Relaxed point defects in HfSi5N8 (C2/m)

Each is one defect in a periodic cell, named by the atoms that it adds and removes. Nearby atoms may have rearranged, and its site needn't be the most stable one. Unless it was free, the lattice is the bulk crystal's, which may come from another functional.

One N vacancy (Hf8N63Si40, charge +3), loosely relaxed in r2SCAN:
111
Lattice="0.0837 5.9108 -7.6993 -0.0837 5.9108 7.6993 13.6654 1.4777 0.003" pbc="T T T"
N 1.428 7.45 -5.809
N 5.791 5.91 -5.741
Hf 13.655 7.474 -5.708
Si 7.516 5.911 -5.535
N 7.991 7.386 -4.719
N 3.84 4.433 -4.308
Si 4.795 5.919 -4.33
N 3.847 7.392 -4.307
N 12.166 7.376 -4.273
Si 4.788 8.878 -4.343
Si 2.153 4.433 -4.21
Si 2.153 7.441 -4.204
N 1.473 5.928 -3.63
Si 11.607 5.911 -3.519
N 1.539 8.886 -3.48
Si 11.593 8.855 -3.539
Si 8.953 4.443 -3.282
N 9.905 5.91 -3.322
Si 8.952 7.377 -3.279
N 9.894 8.854 -3.318
N 5.742 2.958 -2.89
N 5.75 5.911 -2.889
N 5.738 8.869 -2.892
Si 6.228 4.434 -2.07
Si 6.22 7.391 -2.072
Si 6.186 10.344 -2.074
N 12.363 2.933 -1.961
N 12.36 5.912 -1.954
N 12.364 8.889 -1.961
Hf 0.35 2.97 -1.867
N 7.953 4.432 -1.871
Hf 0.352 5.898 -1.866
N 7.948 7.39 -1.87
N 7.91 10.341 -1.864
Hf 0.347 8.844 -1.783
Si 10.802 11.822 -1.298
N 1.308 4.434 -0.867
N 1.298 1.522 -0.837
N 1.302 7.347 -0.839
Si 11.281 5.912 -0.574
N 1.034 10.344 -0.608
N 10.308 10.358 -0.569
N 5.498 1.478 -0.472
Si 11.329 2.902 -0.526
N 5.525 4.433 -0.478
N 10.389 4.401 -0.477
N 5.509 7.391 -0.479
N 10.388 7.422 -0.478
Si 11.329 8.921 -0.527
N 5.502 10.344 -0.474
Si 8.57 1.49 -0.256
Si 8.646 4.429 -0.274
Si 8.644 7.393 -0.275
Si 8.57 10.332 -0.255
Si 2.404 1.505 0.444
Si 5.07 2.965 0.359
Si 5.074 5.907 0.351
Si 2.407 7.362 0.444
Si 5.062 8.864 0.351
Si 5.051 11.82 0.353
N 3.333 2.967 0.51
Si 2.373 4.434 0.473
N 3.336 5.901 0.509
N 3.306 8.872 0.476
Si 2.374 10.343 0.463
N 3.299 11.816 0.472
N 8.193 2.963 0.585
N 8.216 5.911 0.57
N 8.19 8.858 0.584
N 8.156 11.822 0.573
N 12.5 2.743 0.729
N 12.443 5.911 0.664
N 12.501 9.079 0.728
Hf 13.264 4.424 1.683
Hf 13.264 7.397 1.683
N 1.265 4.435 1.863
N 1.345 7.328 1.889
N 1.312 10.343 1.887
N 5.738 2.968 1.964
N 5.744 5.91 1.956
N 5.727 8.856 1.959
Hf 13.572 10.258 1.992
Si 7.467 5.91 2.149
Si 7.461 2.96 2.169
Si 7.456 8.861 2.167
N 7.959 4.452 2.984
N 7.954 7.371 2.984
N 7.904 10.344 2.979
N 12.016 4.412 3.342
Si 4.705 5.899 3.347
N 12.018 7.408 3.343
N 3.739 4.433 3.358
N 3.766 7.387 3.384
Si 4.714 8.861 3.362
N 12.083 10.355 3.427
Si 2.015 4.434 3.454
Si 2.071 7.337 3.493
Si 11.606 5.911 4.056
N 1.39 8.849 4.069
N 1.457 5.895 4.221
Si 11.51 8.876 4.161
N 9.811 8.877 4.379
Si 8.845 4.386 4.455
Si 8.843 7.435 4.454
N 9.883 5.911 4.644
N 5.641 5.908 4.808
Si 6.099 7.386 5.627
N 12.27 5.911 5.687
N 7.824 7.39 5.836
Hf 0.263 5.934 5.916
N 10.224 7.376 7.13

One N vacancy (Hf8N63Si40, charge +1), loosely relaxed in r2SCAN:
111
Lattice="0.0837 5.9108 -7.6993 -0.0837 5.9108 7.6993 13.6654 1.4777 0.003" pbc="T T T"
N 1.41 7.382 -5.906
N 5.79 5.909 -5.781
Hf 13.489 7.412 -5.778
Si 7.515 5.911 -5.572
N 7.984 7.388 -4.75
N 3.826 4.432 -4.352
Si 4.782 5.911 -4.374
Si 4.789 8.868 -4.371
Si 2.117 4.434 -4.329
Si 2.131 7.396 -4.318
N 3.84 7.388 -4.342
N 12.2 7.381 -4.143
N 1.464 5.911 -3.682
N 1.511 8.869 -3.648
Si 11.605 5.91 -3.414
Si 11.605 8.861 -3.409
Si 8.952 4.433 -3.309
N 9.895 5.911 -3.343
Si 8.951 7.388 -3.309
N 9.895 8.865 -3.343
N 5.752 2.957 -2.929
N 5.746 5.909 -2.93
N 5.756 8.867 -2.929
Si 6.224 4.434 -2.105
Si 6.223 7.387 -2.107
Si 6.234 10.344 -2.105
Hf 0.335 2.959 -1.893
N 7.947 4.434 -1.898
Hf 0.335 5.907 -1.893
N 7.946 7.386 -1.898
Hf 0.314 8.858 -1.922
N 7.96 10.343 -1.892
N 12.327 2.979 -1.827
N 12.332 5.911 -1.837
N 12.328 8.843 -1.828
N 1.282 1.475 -0.931
N 1.292 4.433 -0.924
N 1.283 7.391 -0.931
N 1.217 10.345 -0.893
N 5.512 1.477 -0.519
N 5.512 4.434 -0.518
N 5.511 7.39 -0.519
N 5.514 10.344 -0.52
N 10.371 1.471 -0.363
Si 11.311 2.956 -0.402
N 10.353 4.429 -0.418
Si 11.299 5.912 -0.422
N 10.352 7.394 -0.419
Si 11.312 8.866 -0.402
N 10.371 10.35 -0.363
Si 8.629 1.473 -0.277
Si 8.617 4.431 -0.288
Si 8.616 7.39 -0.288
Si 8.629 10.349 -0.277
Si 11.371 11.821 -0.29
Si 5.051 2.955 0.308
Si 5.051 5.912 0.309
Si 5.049 8.868 0.305
Si 5.049 11.82 0.304
Si 2.367 1.479 0.373
N 3.316 2.953 0.428
Si 2.368 4.433 0.392
N 3.316 5.913 0.429
Si 2.368 7.388 0.373
N 3.31 8.872 0.414
Si 2.362 10.345 0.357
N 3.31 11.818 0.414
N 8.156 2.955 0.541
N 8.156 5.911 0.54
N 8.154 8.867 0.541
N 8.153 11.822 0.545
N 12.43 2.905 0.884
N 12.395 5.912 0.882
N 12.431 8.917 0.885
N 1.324 4.434 1.793
N 1.327 7.398 1.793
N 1.298 10.344 1.767
N 5.713 2.955 1.919
Hf 13.325 4.442 1.888
N 5.714 5.914 1.92
Hf 13.326 7.38 1.888
N 5.709 8.868 1.918
Hf 13.403 10.324 1.919
Si 7.438 2.956 2.127
Si 7.438 5.911 2.126
Si 7.435 8.866 2.126
N 7.899 10.344 2.95
N 7.905 4.434 2.951
N 7.903 7.388 2.951
Si 4.707 5.911 3.33
Si 4.701 8.866 3.327
Si 2.048 4.434 3.375
N 3.762 4.435 3.353
Si 2.048 7.382 3.381
N 3.757 7.39 3.36
N 12.156 4.441 3.645
N 12.156 7.381 3.646
N 12.117 10.35 3.555
N 1.426 5.909 4.05
N 1.382 8.867 4.017
Si 11.524 5.911 4.348
Si 11.521 8.871 4.291
Si 8.875 4.434 4.391
N 9.815 5.911 4.362
Si 8.873 7.388 4.391
N 9.811 8.867 4.356
N 5.678 5.912 4.771
Si 6.149 7.39 5.596
Hf 0.229 5.92 5.777
N 7.875 7.391 5.807
N 12.255 5.911 5.94

One N vacancy (Hf8N63Si40, charge -1), loosely relaxed in r2SCAN:
111
Lattice="0.0837 5.9108 -7.6993 -0.0837 5.9108 7.6993 13.6654 1.4777 0.003" pbc="T T T"
N 1.462 7.382 -5.961
N 5.793 5.911 -5.782
Hf 13.434 7.351 -5.654
Si 7.516 5.911 -5.572
N 7.983 7.389 -4.747
Si 2.117 4.434 -4.388
Si 4.779 5.91 -4.374
Si 2.118 7.391 -4.374
Si 4.777 8.866 -4.373
N 3.839 4.433 -4.34
N 3.842 7.385 -4.335
N 12.184 4.426 -4.015
N 12.186 7.395 -4.018
N 1.453 5.907 -3.725
N 1.49 8.865 -3.7
Si 11.605 5.911 -3.351
Si 11.606 8.883 -3.36
Si 8.959 4.431 -3.304
N 9.884 5.911 -3.333
Si 8.959 7.391 -3.305
N 9.886 8.873 -3.338
N 5.756 2.957 -2.932
N 5.756 5.909 -2.932
N 5.754 8.867 -2.932
Si 6.231 4.433 -2.107
Si 6.23 7.388 -2.109
Si 6.233 10.344 -2.108
Hf 0.31 2.959 -1.938
N 7.948 4.431 -1.896
Hf 0.311 5.908 -1.938
N 7.948 7.39 -1.897
Hf 0.313 8.861 -1.938
N 7.95 10.345 -1.897
N 12.318 2.957 -1.782
N 12.318 5.912 -1.775
N 12.318 8.865 -1.783
N 1.313 1.489 -0.992
N 1.307 4.433 -0.981
N 1.314 7.378 -0.992
N 1.285 10.344 -0.969
N 5.532 1.481 -0.519
N 5.533 4.433 -0.518
N 5.534 7.385 -0.519
N 5.54 10.344 -0.519
N 10.349 1.465 -0.386
Si 11.303 2.942 -0.364
N 10.345 4.432 -0.398
Si 11.313 5.912 -0.35
N 10.345 7.392 -0.398
Si 11.304 8.882 -0.365
N 10.35 10.359 -0.386
Si 8.633 1.471 -0.283
Si 8.624 4.431 -0.283
Si 8.623 7.391 -0.284
Si 8.634 10.352 -0.284
Si 11.404 11.823 -0.237
Si 2.373 1.474 0.333
Si 5.049 2.957 0.3
Si 2.357 4.433 0.348
Si 5.049 5.909 0.299
Si 2.374 7.392 0.332
Si 5.057 8.866 0.296
Si 2.374 10.344 0.331
Si 5.056 11.822 0.296
N 3.329 2.96 0.386
N 3.329 5.906 0.384
N 3.339 8.868 0.361
N 3.338 11.82 0.362
N 8.145 2.954 0.54
N 8.147 5.911 0.541
N 8.145 8.869 0.539
N 8.141 11.822 0.544
N 12.375 2.892 0.929
N 12.396 5.913 0.941
N 12.375 8.933 0.928
N 1.382 7.395 1.737
N 1.37 10.343 1.722
N 1.335 4.434 1.751
N 5.709 2.954 1.918
Hf 13.345 4.375 1.919
N 5.708 5.913 1.917
Hf 13.347 7.45 1.92
N 5.711 8.867 1.916
Si 7.432 2.956 2.124
Si 7.431 5.911 2.125
Si 7.435 8.866 2.125
Hf 13.352 10.376 2.054
N 7.897 4.434 2.952
N 7.898 7.388 2.952
N 7.9 10.343 2.952
Si 2.029 4.434 3.331
Si 4.693 5.911 3.326
Si 2.035 7.387 3.325
Si 4.697 8.867 3.325
N 3.756 4.433 3.352
N 3.76 7.393 3.364
N 12.147 4.446 3.679
N 12.147 7.374 3.68
N 1.407 5.914 4
N 1.37 8.871 3.974
Si 11.522 8.848 4.341
Si 8.874 4.438 4.394
N 9.807 5.911 4.364
Si 11.529 5.91 4.37
Si 8.873 7.383 4.395
N 9.801 8.859 4.363
N 5.67 5.911 4.768
Si 6.147 7.389 5.592
Hf 0.229 5.917 5.761
N 7.865 7.386 5.804
N 12.25 5.91 5.955

One N vacancy (Hf8N63Si40, charge +2, atomic moments summing to 0.6 μB), loosely relaxed in r2SCAN:
111
Lattice="0.0837 5.9108 -7.6993 -0.0837 5.9108 7.6993 13.6654 1.4777 0.003" pbc="T T T"
N 1.431 7.409 -5.867
N 5.795 5.911 -5.73
Hf 13.544 7.404 -5.738
Si 7.518 5.911 -5.523
N 7.989 7.389 -4.707
Si 2.148 4.434 -4.253
N 3.848 4.433 -4.287
Si 4.788 5.917 -4.321
Si 2.126 7.416 -4.268
N 3.837 7.389 -4.303
Si 4.778 8.872 -4.335
N 12.123 7.379 -4.249
N 1.46 5.919 -3.645
N 1.502 8.876 -3.558
Si 11.59 5.911 -3.494
Si 11.587 8.862 -3.524
Si 8.951 4.441 -3.266
N 9.889 5.911 -3.302
Si 8.95 7.38 -3.265
N 9.885 8.858 -3.302
N 5.744 2.955 -2.882
N 5.754 5.913 -2.88
N 5.735 8.868 -2.884
Si 6.226 4.434 -2.061
Si 6.223 7.391 -2.061
Si 6.185 10.345 -2.065
N 12.361 2.93 -1.954
N 12.361 8.893 -1.954
Hf 0.359 2.966 -1.877
N 7.95 4.429 -1.857
Hf 0.361 5.901 -1.876
N 12.358 5.911 -1.935
N 7.947 7.394 -1.856
N 7.908 10.343 -1.853
Hf 0.368 8.846 -1.812
Si 10.817 11.822 -1.273
N 1.327 1.512 -0.885
N 1.327 4.433 -0.899
N 1.331 7.356 -0.886
N 1.13 10.343 -0.701
N 10.307 10.353 -0.561
N 5.519 1.479 -0.459
Si 11.333 2.912 -0.52
N 5.535 4.433 -0.467
N 10.39 4.409 -0.465
Si 11.309 5.911 -0.532
N 5.529 7.389 -0.467
N 10.389 7.413 -0.466
Si 11.333 8.911 -0.52
N 5.525 10.344 -0.46
Si 8.652 4.431 -0.263
Si 8.651 7.391 -0.263
Si 8.574 1.491 -0.245
Si 8.573 10.331 -0.246
Si 2.403 1.49 0.428
Si 5.07 2.964 0.363
Si 2.384 4.434 0.441
Si 5.073 5.909 0.355
Si 2.406 7.376 0.428
Si 5.068 8.863 0.358
Si 5.059 11.821 0.36
N 3.339 2.963 0.49
N 3.342 5.904 0.488
N 3.33 8.87 0.459
Si 2.387 10.343 0.462
N 3.323 11.816 0.454
N 8.195 2.964 0.597
N 8.215 5.911 0.583
N 8.194 8.857 0.597
N 8.162 11.822 0.586
N 12.488 2.784 0.733
N 12.47 5.911 0.705
N 12.488 9.038 0.732
Hf 13.305 4.404 1.725
Hf 13.305 7.418 1.724
N 1.294 4.435 1.825
N 1.348 7.369 1.831
N 1.364 10.344 1.865
N 5.735 2.969 1.974
N 5.74 5.911 1.966
N 5.731 8.854 1.97
Hf 13.46 10.329 1.962
Si 7.457 2.961 2.18
Si 7.462 5.911 2.159
Si 7.457 8.86 2.178
N 7.955 4.453 2.996
N 7.952 7.369 2.996
N 7.904 10.343 2.992
Si 2.011 4.435 3.417
N 3.737 4.433 3.371
N 11.999 4.415 3.355
Si 4.694 5.905 3.356
Si 2.043 7.363 3.43
N 3.754 7.39 3.388
N 12 7.406 3.355
Si 4.707 8.863 3.371
N 12.04 10.353 3.452
N 1.42 5.904 4.142
Si 11.598 5.91 4.066
N 1.377 8.859 4.055
Si 11.503 8.869 4.176
N 9.801 8.873 4.397
Si 8.845 4.391 4.468
Si 8.844 7.43 4.468
N 9.878 5.911 4.658
N 5.637 5.909 4.816
Si 6.101 7.386 5.637
N 12.274 5.911 5.696
N 7.824 7.386 5.847
Hf 0.285 5.931 5.887
N 10.224 7.38 7.138

One Hf vacancy (Hf7N64Si40, charge -4), loosely relaxed in r2SCAN:
111
Lattice="0.0837 5.9108 -7.6993 -0.0837 5.9108 7.6993 13.6654 1.4777 0.003" pbc="T T T"
N 5.782 5.907 -5.765
Hf 13.469 7.391 -5.746
Si 7.504 5.91 -5.56
N 7.962 7.385 -4.734
Si 4.751 5.909 -4.353
Si 4.759 8.859 -4.355
N 3.834 4.435 -4.323
Si 2.076 4.465 -4.345
Si 2.077 7.355 -4.345
N 3.835 7.384 -4.324
N 12.033 7.386 -4.239
N 1.397 5.91 -3.839
N 1.499 8.848 -3.677
Si 11.611 5.924 -3.434
Si 11.611 8.849 -3.434
Si 8.968 4.432 -3.292
N 9.852 5.908 -3.342
Si 8.957 7.385 -3.297
N 9.853 8.863 -3.339
N 5.75 2.957 -2.906
N 5.746 5.909 -2.908
N 5.746 8.864 -2.906
Si 6.223 4.433 -2.08
Si 6.217 7.386 -2.08
Si 6.224 10.343 -2.083
N 12.327 2.949 -1.852
Hf 0.396 3.221 -1.874
N 7.941 4.424 -1.881
N 12.235 5.838 -1.884
N 7.932 7.385 -1.883
Hf 0.397 8.598 -1.874
N 12.235 8.938 -1.884
N 7.941 10.352 -1.88
N 1.297 1.513 -0.978
N 1.297 10.307 -0.977
N 1.459 4.425 -0.908
N 1.462 7.395 -0.909
N 5.531 1.476 -0.494
N 5.537 4.433 -0.484
Si 11.328 5.911 -0.485
N 5.534 7.388 -0.484
Si 11.326 8.864 -0.486
N 5.528 10.344 -0.493
N 10.356 1.476 -0.421
Si 11.351 2.957 -0.431
N 10.34 4.418 -0.4
N 10.333 7.388 -0.426
N 10.338 10.359 -0.399
Si 11.352 11.818 -0.429
Si 8.647 1.476 -0.272
Si 8.64 4.426 -0.273
Si 8.632 7.388 -0.281
Si 8.638 10.35 -0.271
Si 2.339 1.504 0.338
Si 5.047 2.951 0.342
Si 5.046 8.87 0.343
Si 2.338 10.317 0.34
Si 5.015 11.821 0.322
Si 2.386 4.447 0.42
Si 5.061 5.911 0.356
Si 2.388 7.373 0.42
N 3.307 11.821 0.398
N 3.358 2.942 0.494
N 3.358 8.879 0.497
N 8.151 2.949 0.559
N 3.382 5.909 0.566
N 8.153 5.908 0.555
N 8.149 8.867 0.555
N 8.146 11.826 0.559
N 12.397 5.891 0.831
N 12.395 8.885 0.829
N 12.434 2.938 0.865
N 12.435 11.836 0.868
N 1.34 1.526 1.74
N 1.338 10.294 1.741
N 1.341 4.453 1.82
N 1.344 7.367 1.82
Hf 13.334 7.391 1.772
N 5.724 2.96 1.95
Hf 13.338 4.433 1.858
Hf 13.338 10.335 1.857
N 5.743 5.914 1.96
N 5.727 8.861 1.951
Si 7.44 2.956 2.147
Si 7.455 5.911 2.148
Si 7.442 8.863 2.144
N 7.909 4.435 2.967
N 7.919 7.389 2.968
N 7.892 10.341 2.965
Si 4.682 5.911 3.342
Si 4.677 8.873 3.345
Si 2.015 4.425 3.404
N 3.762 4.429 3.384
Si 2.015 7.396 3.405
N 3.762 7.393 3.385
N 12.044 4.426 3.5
N 12.125 7.387 3.536
N 12.045 10.348 3.499
N 1.414 8.884 4.023
N 1.48 5.91 4.099
Si 11.565 5.898 4.275
Si 11.564 8.877 4.273
Si 8.89 4.431 4.413
N 9.813 5.912 4.367
Si 8.901 7.389 4.414
N 9.811 8.866 4.364
N 5.666 5.911 4.794
Si 6.145 7.389 5.616
Hf 0.269 5.909 5.796
N 12.244 5.914 5.85
N 7.866 7.388 5.817

One Hf vacancy (Hf7N64Si40, charge -3, atomic moments summing to 0.7 μB), loosely relaxed in r2SCAN:
111
Lattice="0.0837 5.9108 -7.6993 -0.0837 5.9108 7.6993 13.6654 1.4777 0.003" pbc="T T T"
N 5.778 5.907 -5.769
Hf 13.469 7.385 -5.742
Si 7.503 5.91 -5.562
N 7.961 7.385 -4.734
Si 2.075 4.468 -4.351
Si 4.75 5.909 -4.356
Si 2.076 7.352 -4.351
Si 4.761 8.858 -4.355
N 3.827 4.433 -4.328
N 3.828 7.386 -4.329
N 12.033 7.387 -4.232
N 1.386 5.91 -3.841
N 1.483 8.848 -3.68
Si 11.603 5.929 -3.431
Si 11.603 8.844 -3.429
Si 8.963 4.433 -3.293
N 9.855 5.908 -3.335
Si 8.952 7.385 -3.297
N 9.855 8.863 -3.327
N 5.749 2.957 -2.909
N 5.743 5.908 -2.913
N 5.744 8.864 -2.908
Si 6.225 4.434 -2.087
Si 6.218 7.385 -2.087
Si 6.224 10.342 -2.087
Hf 0.354 3.234 -1.897
N 7.942 4.424 -1.881
N 12.251 5.861 -1.873
N 7.933 7.385 -1.882
Hf 0.356 8.586 -1.896
N 12.252 8.916 -1.872
N 7.941 10.351 -1.878
N 12.345 2.962 -1.847
N 1.29 1.559 -0.982
N 1.291 10.262 -0.982
N 1.489 4.492 -0.934
N 1.49 7.329 -0.932
N 5.527 1.478 -0.498
N 5.54 4.435 -0.489
Si 11.323 5.915 -0.469
N 5.536 7.386 -0.488
Si 11.324 8.861 -0.468
N 5.523 10.343 -0.497
N 10.364 1.476 -0.431
Si 11.354 2.958 -0.424
N 10.347 4.42 -0.407
N 10.336 7.388 -0.417
N 10.345 10.355 -0.406
Si 11.353 11.817 -0.425
Si 8.649 1.476 -0.273
Si 8.64 4.426 -0.274
Si 8.629 7.388 -0.279
Si 8.637 10.349 -0.271
Si 2.338 1.505 0.335
Si 5.052 2.955 0.332
Si 5.05 8.866 0.334
Si 2.339 10.316 0.335
Si 5.017 11.821 0.316
Si 2.407 4.463 0.441
Si 5.083 5.91 0.355
Si 2.407 7.357 0.443
N 3.3 11.822 0.379
N 3.348 2.955 0.461
N 3.348 8.865 0.464
N 8.156 2.95 0.558
N 3.398 5.91 0.575
N 8.155 5.907 0.555
N 8.149 8.867 0.554
N 8.152 11.826 0.559
N 12.404 5.89 0.84
N 12.404 8.885 0.841
N 12.436 2.938 0.873
N 12.435 11.837 0.872
N 1.34 1.53 1.735
N 1.341 10.29 1.735
N 1.34 4.457 1.815
N 1.339 7.363 1.815
Hf 13.32 7.386 1.79
N 5.717 2.96 1.944
Hf 13.336 4.431 1.862
N 5.718 8.861 1.947
Hf 13.337 10.348 1.862
N 5.745 5.913 1.963
Si 7.438 2.955 2.144
Si 7.438 8.864 2.143
Si 7.459 5.91 2.15
N 7.909 4.433 2.968
N 7.918 7.391 2.967
N 7.888 10.341 2.965
Si 4.685 5.911 3.345
Si 4.677 8.873 3.346
Si 2.017 4.425 3.404
N 3.757 4.429 3.383
Si 2.015 7.396 3.405
N 3.756 7.393 3.385
N 12.064 4.422 3.528
N 12.066 10.351 3.528
N 12.124 7.388 3.557
N 1.397 8.884 4.02
N 1.461 5.91 4.097
Si 11.556 5.897 4.282
Si 11.555 8.878 4.282
Si 8.885 4.431 4.415
N 9.813 5.911 4.372
Si 8.897 7.389 4.413
N 9.812 8.868 4.369
N 5.664 5.911 4.794
Si 6.146 7.389 5.612
Hf 0.267 5.911 5.818
N 7.867 7.389 5.818
N 12.262 5.903 5.852

One Si vacancy (Hf8N64Si39, charge -4), loosely relaxed in r2SCAN:
111
Lattice="0.0837 5.9108 -7.6993 -0.0837 5.9108 7.6993 13.6654 1.4777 0.003" pbc="T T T"
N 3.426 5.902 -7.177
Hf 13.379 7.415 -5.875
N 1.418 7.39 -5.847
N 5.81 5.906 -5.732
Si 7.55 5.909 -5.528
N 7.984 7.383 -4.692
Si 2.068 4.434 -4.255
N 3.813 4.432 -4.307
Si 4.756 5.908 -4.344
Si 2.093 7.393 -4.264
N 3.832 7.39 -4.318
N 12.018 7.421 -4.329
Si 4.768 8.867 -4.338
N 1.503 2.942 -3.571
N 1.5 5.925 -3.571
Si 11.629 5.91 -3.517
N 1.564 8.871 -3.539
Si 11.593 8.875 -3.515
N 9.899 5.909 -3.317
N 9.87 8.886 -3.344
Si 8.98 4.436 -3.219
Si 8.981 7.383 -3.219
N 5.713 2.953 -2.88
N 5.688 5.91 -2.88
N 5.719 8.869 -2.881
N 12.674 5.909 -2.217
Si 6.2 4.438 -2.068
Si 6.202 7.384 -2.07
Si 6.224 10.342 -2.066
N 12.375 2.932 -1.962
N 12.375 8.889 -1.961
N 7.888 4.442 -1.876
N 7.89 7.377 -1.874
N 7.936 10.344 -1.867
Hf 0.332 2.985 -1.808
Hf 0.332 5.879 -1.805
Hf 0.379 8.853 -1.839
N 1.425 4.431 -0.886
N 1.325 10.344 -0.854
N 1.356 1.438 -0.85
N 1.354 7.428 -0.849
Si 11.287 2.982 -0.55
N 10.258 4.237 -0.637
N 10.258 7.584 -0.63
N 5.511 1.473 -0.475
N 5.496 4.433 -0.473
N 5.497 7.393 -0.475
Si 11.288 8.839 -0.548
N 5.51 10.346 -0.477
N 10.373 10.386 -0.483
Si 11.338 11.821 -0.49
Si 8.665 1.486 -0.264
Si 8.686 4.413 -0.292
Si 8.686 7.408 -0.29
Si 8.665 10.334 -0.263
Si 5.059 2.953 0.366
Si 5.052 5.914 0.361
Si 5.053 8.869 0.365
Si 5.055 11.819 0.363
Si 2.378 1.475 0.476
N 3.349 2.946 0.526
Si 2.387 4.432 0.483
N 3.346 5.918 0.528
Si 2.377 7.392 0.475
N 3.339 8.876 0.519
Si 2.365 10.344 0.473
N 8.122 2.929 0.577
N 8.183 5.91 0.559
N 8.117 8.891 0.578
N 8.18 11.821 0.575
N 12.455 2.909 0.698
N 12.625 5.911 0.697
N 12.457 8.914 0.7
N 12.473 11.821 0.768
Hf 13.255 4.452 1.744
Hf 13.256 7.37 1.746
Hf 13.298 10.318 1.825
N 1.36 4.432 1.869
N 1.337 7.388 1.853
N 1.318 10.345 1.852
N 5.72 2.95 1.973
N 5.729 5.913 1.959
N 5.709 8.874 1.976
Si 7.465 5.91 2.125
Si 7.451 2.939 2.164
Si 7.444 8.882 2.165
N 7.885 4.434 2.979
N 7.881 7.387 2.98
N 7.899 10.347 3.007
Si 2.028 4.435 3.438
N 3.767 4.438 3.394
N 12.02 4.449 3.449
Si 4.697 5.913 3.357
Si 2.011 7.384 3.436
N 3.752 7.385 3.39
N 12.018 7.371 3.448
Si 4.671 8.867 3.366
N 11.936 10.31 3.37
N 1.475 5.908 4.159
Si 11.521 5.91 4.21
Si 11.509 8.856 4.183
Si 8.87 4.434 4.418
N 9.79 5.911 4.374
Si 8.869 7.387 4.417
N 9.786 8.845 4.354
N 5.655 5.912 4.816
Si 6.14 7.391 5.635
N 12.282 5.91 5.783
N 7.852 7.389 5.831
Hf 0.294 5.925 5.862
N 10.29 7.345 7.214

One interstitial N atom (Hf8N65Si40, charge +1), loosely relaxed in r2SCAN:
113
Lattice="0.0837 5.9108 -7.6993 -0.0837 5.9108 7.6993 13.6654 1.4777 0.003" pbc="T T T"
N 5.793 5.918 -5.791
N 1.466 7.433 -5.818
Hf 13.6 7.324 -5.723
Si 7.517 5.913 -5.584
N 7.985 7.389 -4.758
Si 4.802 5.909 -4.37
Si 4.797 8.869 -4.369
Si 2.164 4.409 -4.296
N 3.867 4.433 -4.338
N 3.86 7.387 -4.313
Si 2.155 7.4 -4.246
N 12.224 7.409 -4.078
N 1.489 5.892 -3.657
N 1.558 2.943 -3.587
N 1.502 8.882 -3.61
N 9.896 5.91 -3.361
Si 11.606 5.929 -3.414
Si 11.605 8.862 -3.384
Si 8.953 4.436 -3.329
Si 8.955 7.389 -3.317
N 9.891 8.866 -3.34
N 5.768 2.952 -2.939
N 5.772 5.906 -2.935
N 5.766 8.867 -2.933
Si 6.238 4.428 -2.115
Si 6.232 7.386 -2.111
Si 6.228 10.346 -2.112
Hf 0.258 2.982 -1.952
N 12.283 2.999 -1.88
N 7.963 4.428 -1.907
Hf 0.308 5.908 -1.892
N 7.952 7.383 -1.905
Hf 0.356 8.847 -1.856
N 7.948 10.346 -1.904
N 12.316 5.906 -1.816
N 12.322 8.865 -1.803
N 1.301 10.35 -0.972
N 1.254 4.41 -0.922
N 1.286 7.358 -0.905
N 1.037 1.49 -0.665
N 5.519 1.474 -0.529
Si 11.274 2.96 -0.478
N 5.522 4.428 -0.53
N 5.517 7.383 -0.527
N 5.511 10.345 -0.527
N 10.357 1.483 -0.4
N 10.354 4.426 -0.374
Si 11.313 5.912 -0.373
N 10.347 7.376 -0.413
Si 11.29 8.858 -0.399
N 10.342 10.338 -0.401
Si 8.613 1.476 -0.294
Si 8.611 4.43 -0.289
Si 8.614 7.382 -0.296
Si 8.613 10.341 -0.294
Si 11.302 11.808 -0.347
N -0.001 0.712 0
Si 5.056 2.953 0.291
Si 5.052 5.905 0.297
Si 5.052 8.863 0.295
Si 2.364 10.331 0.349
Si 5.051 11.821 0.296
N 3.312 2.948 0.377
Si 2.353 4.434 0.376
N 3.32 5.898 0.414
Si 2.376 7.38 0.4
N 3.323 8.859 0.402
N 3.307 11.828 0.403
Si 2.391 1.483 0.479
N 8.144 2.952 0.531
N 8.15 5.906 0.532
N 8.15 8.861 0.528
N 8.151 11.823 0.531
N 12.629 2.967 0.665
N 12.412 5.887 0.925
N 12.379 8.836 0.907
N 12.365 11.828 0.975
N 1.349 4.429 1.818
N 1.344 7.387 1.804
N 1.376 10.302 1.804
N 5.704 2.951 1.909
N 5.714 5.904 1.907
Hf 13.356 7.387 1.893
N 5.716 8.867 1.905
Hf 13.31 10.325 1.857
Hf 13.408 4.459 1.954
Si 7.429 2.953 2.118
Si 7.433 5.906 2.117
Si 7.435 8.865 2.112
N 7.899 4.428 2.94
N 7.897 7.386 2.935
N 7.898 10.345 2.935
Si 4.71 5.912 3.319
N 3.774 7.39 3.343
Si 4.718 8.862 3.318
N 3.77 4.432 3.362
Si 2.06 4.452 3.416
Si 2.059 7.385 3.386
N 12.108 4.42 3.589
N 12.165 10.358 3.612
N 12.177 7.368 3.658
N 1.441 5.932 4.079
Si 11.51 8.877 4.247
N 9.799 5.91 4.339
Si 11.502 5.885 4.298
N 9.806 8.865 4.315
Si 8.864 4.429 4.383
Si 8.865 7.386 4.371
N 5.679 5.911 4.761
Si 6.15 7.386 5.583
Hf 0.066 5.845 5.726
N 7.874 7.391 5.791
N 12.206 5.869 5.897
